Relaxed point defects in CaFeAsO5 (P-1)

Each is one defect in a periodic cell, named by the atoms that it adds and removes. Nearby atoms may have rearranged, and its site needn't be the most stable one. Unless it was free, the lattice is the bulk crystal's, which may come from another functional.

One Fe vacancy (As12Ca12Fe11O60, net moment 4 μB), relaxed in r2SCAN+U:
95
Lattice="5.4036 -7.2781 6.5426 11.3429 -0.0579 0.104 -16.2386 8.7847 6.2181" pbc="T T T"
As 12.082 -1.708 1.729
As 6.47 -1.397 1.654
Ca -1.655 0.431 1.738
O 7.801 1.704 1.681
O 2.27 2.081 1.685
Ca 3.744 0.301 1.947
O 1.519 1.034 1.957
O 5.031 2.357 2.387
O -0.778 2.479 2.448
O 6.141 -0.32 2.933
O 0.244 -0.781 2.964
Fe 8.36 -3.59 3.276
Fe 6.829 1.66 3.261
O -3.817 3.727 3.541
O 1.954 3.959 3.577
O 3.357 -1.647 3.718
O 8.961 -1.636 3.723
O 4.554 -4.363 4.091
O -2.651 1.069 4.056
O 10.117 -4.328 4.229
O 3.078 0.996 4.179
Ca -7.296 3.059 4.582
Ca -1.562 3.162 4.551
Ca 0.027 -2.331 4.717
As -9.807 5.011 4.742
O 7.376 -3.658 4.846
Ca 5.62 -2.282 4.75
As -2.599 -0.432 4.837
O -5.445 1.664 4.766
As -4.187 4.812 4.807
O 13.096 -3.839 4.933
As 3.076 -0.477 4.935
O -1.16 -0.479 5.743
O -5.606 4.521 5.67
O 0.088 4.531 5.65
O 1.637 -0.744 5.821
O -2.826 4.726 5.797
O 8.779 -6.097 5.899
O 7.382 -0.781 5.899
O -8.592 4.841 5.916
O 14.584 -6.157 5.963
O 5.96 -5.857 6
O 4.389 -0.656 6
O 11.549 -5.933 6.053
Fe -12.652 6.142 6.293
Fe 7.465 -4.516 6.419
Fe -6.993 6.103 6.352
Fe 1.827 -4.585 6.516
Fe 5.916 0.68 6.474
Fe 0.286 0.59 6.614
O -5.369 7.323 6.779
O 1.716 1.963 6.921
O -3.831 2.072 6.929
O -11.124 7.481 6.875
O 3.339 -3.274 7.035
O -1.066 2.152 6.957
O -6.89 2.255 6.99
O -14.064 7.539 6.997
O -8.345 7.662 6.999
O 9.036 -3.282 7.081
O 0.43 -3.073 7.149
O 6.053 -3.099 7.178
As -2.48 1.901 7.912
As 3.051 1.929 7.995
Ca 0.573 3.839 8.021
O -6.852 5.231 7.976
O -1.197 5.156 7.998
As 4.657 -3.389 8.105
As 10.356 -3.428 8.134
O -5.349 -0.055 8.056
Ca -5.238 3.659 8.095
O 0.334 -0.245 8.165
Ca 2.111 -1.628 8.263
Ca 7.669 -1.637 8.327
O -3.949 5.507 8.563
O -2.386 0.393 8.683
O -9.678 5.879 8.651
O 3.145 0.481 8.862
O -8.638 3.2 9.022
O -2.702 2.971 9.213
O -1.289 -2.256 9.277
O 4.334 -2.182 9.281
Fe -6.336 -0.134 9.626
Fe -2.185 5.014 9.565
Fe -0.677 -0.294 9.735
O -5.711 1.878 9.977
O 0.07 1.689 10.123
O 1.125 -0.966 10.561
O -4.563 -0.718 10.597
Ca -3.338 1.211 11.113
O -7.314 -0.251 11.202
O -1.706 -0.338 11.237
Ca -9.101 1.07 11.183
As -11.603 2.962 11.16
As -6.023 2.966 11.252
